Relaxed surfaces of Cu2CdSnTe3Se (Cm)

Miller indices refer to the conventional cell with roughly a = 8.8 Å, b = 8.8 Å, c = 7.5 Å, beta = 125.4°. A slab's termination, or an adsorbate's site, needn't be the most stable one. Unless it was free, the lattice is the bulk crystal's, which may come from another functional.

A (40-3) slab (6 Cd, 12 Cu, 6 Se, 6 Sn and 18 Te atoms), relaxed in r2SCAN+rVV10 with the first 20 atoms held:
48
Lattice="8.6615 0 0 -4.3307 12.8569 0 0 0 26.0944" pbc="T T F"
Te 2.156 3.665 10.781
Te 6.505 3.665 10.781
Cu -2.056 11.38 11.252
Cu 2.056 11.38 11.252
Te 4.331 12.557 11.591
Se 0 12.575 11.685
Sn 4.331 7.741 12.119
Cd 0 7.652 12.274
Te -2.174 9.355 12.812
Te 2.174 9.355 12.812
Cu 2.056 4.213 13.283
Cu 6.605 4.213 13.283
Te 4.331 5.389 13.622
Se 0 5.408 13.716
Sn 4.331 0.573 14.15
Cd 0 0.485 14.305
Te 2.174 2.187 14.843
Te 6.487 2.187 14.843
Cu -2.274 9.902 15.314
Cu 2.274 9.902 15.314
Te 4.331 1.336 7.346
Sn 0 9.19 7.427
Se 0 1.303 7.621
Cu 2.116 0.323 7.808
Cu 6.546 0.323 7.808
Te -1.982 10.841 8.729
Te 1.982 10.841 8.729
Cd 4.331 9.468 8.781
Te 0 7.087 9.458
Se 4.331 6.944 9.586
Cu 2.196 5.93 9.725
Cu 6.465 5.93 9.725
Cd 4.331 1.917 10.059
Sn 0 2.057 10.057
Te 0 11.076 15.656
Se 4.331 11.12 15.757
Sn 0 6.304 16.192
Cd 4.331 6.084 16.435
Te -2.169 7.873 16.897
Te 2.169 7.873 16.897
Cu 2.264 2.91 17.324
Cu 6.398 2.91 17.324
Te 0 4.049 17.797
Se 4.331 3.893 17.874
Cd 0 12.741 17.906
Sn 4.331 11.89 18.311
Te 2.016 0.882 18.955
Te 6.645 0.882 18.955

A (20-1) slab (3 Cd, 6 Cu, 3 Se, 3 Sn and 9 Te atoms), relaxed in r2SCAN+rVV10 with the first 8 atoms held:
24
Lattice="7.4328 0 0 -2.3861 7.0393 0 0 0 25.3129" pbc="T T F"
Sn 4.868 1.839 11.513
Te 0.116 2.57 11.622
Te 2.649 6.105 11.622
Cd -0.067 5.377 11.688
Te 3.478 2.835 13.718
Cu 1.16 1.699 13.794
Cu 3.81 5.396 13.794
Se -1.392 6.326 13.8
Sn -0.098 5.399 6.948
Te 0.304 2.594 7.195
Te 2.687 5.919 7.195
Cd 5.287 1.538 7.868
Cu 1.285 1.827 9.435
Cu 3.729 5.236 9.435
Te -1.349 6.296 9.385
Se 3.548 2.785 9.463
Te -0.023 2.591 15.886
Sn -0.082 5.387 15.878
Te 2.585 6.229 15.886
Cd 4.63 2.01 16.243
Cu 1.601 1.666 17.565
Cu 3.983 4.988 17.565
Te -1.375 6.314 18.121
Se 3.391 2.897 18.308

A (13-1) slab (4 Cd, 8 Cu, 4 Se, 4 Sn and 12 Te atoms), relaxed in r2SCAN+rVV10 with the first 12 atoms held:
32
Lattice="7.45 0 0 -0.14 11.3716 0 0 0 24.7521" pbc="T T F"
Te 2.236 11.31 10.65
Cd 1.337 4.907 10.936
Se 3.89 4.191 11.231
Cu 2.392 8.984 11.716
Te 4.766 8.062 11.968
Sn 3.74 1.782 12.223
Te 6.412 1.038 12.529
Cu 4.922 5.66 12.849
Te 7.296 4.828 13.32
Cd 6.257 9.797 13.605
Se 1.36 9.081 13.9
Cu 0.002 2.502 14.386
Te 2.798 2.883 7.458
Te 5.048 6.487 7.585
Cu 2.844 6.891 8.492
Cd 4.163 0.758 8.631
Se 6.264 10.829 8.553
Te 0.379 3.138 8.889
Cu 4.057 4.563 8.885
Sn 5.913 8.398 9.434
Te 1.119 7.596 10.04
Cu 0.051 0.95 10.164
Te 2.483 1.847 14.69
Sn 1.185 6.661 15.028
Te 3.954 6.064 15.218
Cu 2.342 10.757 15.227
Cd 4.598 3.402 15.741
Te 4.751 10.12 16.053
Cu 5.521 7.765 16.288
Sn 7.392 0.076 16.556
Se 6.812 2.622 16.743
Te 0.042 6.804 17.439

A (010) slab (3 Cd, 6 Cu, 3 Se, 3 Sn and 9 Te atoms), relaxed in r2SCAN+rVV10:
24
Lattice="7.406 0 0 -2.4042 7.0514 0 0 0 27.3539" pbc="T T F"
Te 2.475 6.199 6.895
Cu 4.554 6.449 8.08
Te 3.363 2.832 9.13
Sn 3.815 0.075 9.193
Se -1.117 6.323 9.521
Cd 5.828 3.768 9.845
Cu 0.047 0.032 11.451
Te 0.283 2.575 11.514
Cu 2.713 3.56 11.511
Te 2.679 6.149 11.484
Cd 3.709 0.215 13.677
Se 3.633 2.888 13.677
Sn 6.18 3.511 13.677
Te -1.352 6.3 13.677
Te 0.283 2.575 15.84
Cu 2.713 3.56 15.843
Cu 0.047 0.032 15.903
Te 2.679 6.149 15.87
Cd 5.828 3.768 17.509
Se -1.117 6.323 17.833
Sn 3.815 0.075 18.161
Te 3.363 2.832 18.224
Cu 4.554 6.449 19.274
Te 2.475 6.199 20.459

A (001) slab (4 Cd, 8 Cu, 4 Se, 4 Sn and 12 Te atoms), relaxed in r2SCAN+rVV10 with the first 10 atoms held:
32
Lattice="6.1189 0 0 0.0114 6.1188 0 0 0 38.5425" pbc="T T F"
Sn 4.476 1.646 16.148
Cd 1.546 4.581 16.118
Te 3.02 0.053 17.901
Te 6.072 3.099 17.901
Cu 1.411 1.497 19.271
Cu 4.63 4.711 19.271
Se 6.073 0.046 20.542
Te 2.961 3.164 20.493
Cd 4.573 1.548 22.158
Sn 1.396 4.732 22.189
Te 3.057 3.256 8.32
Cu 1.406 1.492 8.425
Se 6.012 5.961 8.506
Cd 4.58 1.549 10.026
Sn 1.455 4.676 10.125
Te 3.041 0.031 11.864
Te 6.107 3.075 11.864
Cu 1.587 1.623 13.234
Cu 4.503 4.535 13.224
Te 6.042 0.074 14.459
Se 3.048 3.08 14.501
Te 2.975 0.071 23.944
Te 6.064 3.133 23.943
Cu 1.549 1.689 25.331
Cu 4.442 4.575 25.296
Te 5.989 0.11 26.508
Se 3.001 3.15 26.603
Sn 4.441 1.685 28.214
Cd 1.494 4.655 28.245
Te 2.767 0.366 30.006
Te 6.111 3.01 30.007
Cu 4.451 4.755 30.004
